Relaxed crystal structures

YPS (Pnma), relaxed in HSE06:
{"group": "Pnma", "cell": {"a": 5.354, "b": 5.311, "c": 16.669}, "sites": [["Y", "4c", 0.0137, 0.25, 0.1467], ["Y", "4c", 0.4842, 0.25, 0.8619], ["P", "8d", 0.2049, 0.5377, 0.9973], ["S", "4c", 0.0104, 0.25, 0.316], ["S", "4c", 0.4853, 0.25, 0.6887]]}

GeAsP (Pbam), relaxed in HSE06:
{"group": "Pbam", "cell": {"a": 10.308, "b": 15.636, "c": 3.61}, "sites": [["Ge", "4g", 0.0892, 0.3467, 0], ["Ge", "4h", 0.3101, 0.2344, 0.5], ["P", "4h", 0.9553, 0.3808, 0.5], ["P", "4g", 0.171, 0.2079, 0], ["As", "4g", 0.271, 0.4482, 0], ["As", "4h", 0.3999, 0.3834, 0.5]]}

SnP2 (P-421m), relaxed in HSE06:
{"group": "P-42_1m", "cell": {"a": 5.421, "c": 4.726}, "sites": [["Sn", "2a", 0, 0, 0], ["P", "4e", 0.1436, 0.6436, 0.3108]]}

Ge2As3P (Cm), relaxed in HSE06:
{"group": "Cm", "cell": {"a": 7.284, "b": 7.237, "c": 5.834, "beta": 90.11}, "sites": [["Ge", "4b", 0.25, 0.2522, 0], ["As", "2a", 0.156, 0, 0.2595], ["P", "2a", 0.8353, 0, 0.2373], ["As", "4b", 0.4992, 0.1683, 0.7386]]}

Sn2As3P (Cm), relaxed in HSE06:
{"group": "Cm", "cell": {"a": 7.818, "b": 7.789, "c": 5.462, "beta": 90.07}, "sites": [["Sn", "4b", 0.25, 0.2515, 0], ["As", "2a", 0.1441, 0, 0.2935], ["P", "2a", 0.8457, 0, 0.2714], ["As", "4b", 0.4994, 0.1566, 0.7039]]}

Ge2As3P (Pmm2), relaxed in HSE06:
{"group": "Pmm2", "cell": {"a": 7.285, "b": 7.231, "c": 5.857}, "sites": [["Ge", "4i", 0.2468, 0.248, 0], ["P", "2e", 0.1521, 0, 0.2334], ["As", "2f", 0.3317, 0.5, 0.2618], ["As", "2h", 0.5, 0.1683, 0.7438], ["As", "2g", 0, 0.3315, 0.7358]]}

SnGeAs3P (P2), relaxed in HSE06:
{"group": "P2", "cell": {"a": 7.538, "b": 5.78, "c": 7.491, "beta": 90.43}, "sites": [["Ge", "2e", 0.2458, 0, 0.2473], ["Sn", "2e", 0.2483, 0.0018, 0.751], ["P", "2e", 0.1463, 0.2458, 0.0124], ["As", "2e", 0.3379, 0.275, 0.4857], ["As", "2e", 0.486, 0.7321, 0.1621], ["As", "2e", 0.0125, 0.7245, 0.3377]]}

Ge2As3P (Pmm2), relaxed in HSE06:
{"group": "Pmm2", "cell": {"a": 14.507, "b": 7.258, "c": 5.899}, "sites": [["Ge", "4i", 0.1232, 0.2478, 0.985], ["Ge", "4i", 0.3757, 0.2532, 0.0084], ["P", "2e", 0.0763, 0, 0.216], ["As", "2e", 0.416, 0, 0.2638], ["As", "2f", 0.1603, 0.5, 0.248], ["As", "2f", 0.3286, 0.5, 0.2669], ["As", "2g", 0, 0.3316, 0.72], ["P", "2h", 0.5, 0.3477, 0.7795], ["As", "4i", 0.2537, 0.1683, 0.7397]]}

Sn2As3P (Imm2), relaxed in HSE06:
{"group": "Imm2", "cell": {"a": 7.817, "b": 7.786, "c": 10.953}, "sites": [["Sn", "8e", 0.2473, 0.2479, 0], ["P", "4c", 0.1413, 0, 0.1336], ["As", "4c", 0.1569, 0, 0.6481], ["As", "4d", 0, 0.3434, 0.354], ["As", "4d", 0, 0.3434, 0.8507]]}

Sn2As3P (Imm2), relaxed in r2SCAN:
{"group": "Imm2", "cell": {"a": 7.873, "b": 7.849, "c": 10.501}, "sites": [["Sn", "8e", 0.247, 0.2475, 0], ["P", "4c", 0.1403, 0, 0.1394], ["As", "4c", 0.156, 0, 0.6528], ["As", "4d", 0, 0.3445, 0.3487], ["As", "4d", 0, 0.3447, 0.845]]}

Sn2As3P (Pbam), relaxed in HSE06:
{"group": "Pbam", "cell": {"a": 11.07, "b": 15.219, "c": 3.878}, "sites": [["Sn", "4g", 0.0531, 0.3576, 0], ["Sn", "4h", 0.2684, 0.2216, 0.5], ["P", "4h", 0.9204, 0.4032, 0.5], ["As", "4g", 0.1159, 0.1908, 0], ["As", "4g", 0.251, 0.4547, 0], ["As", "4h", 0.3613, 0.3845, 0.5]]}
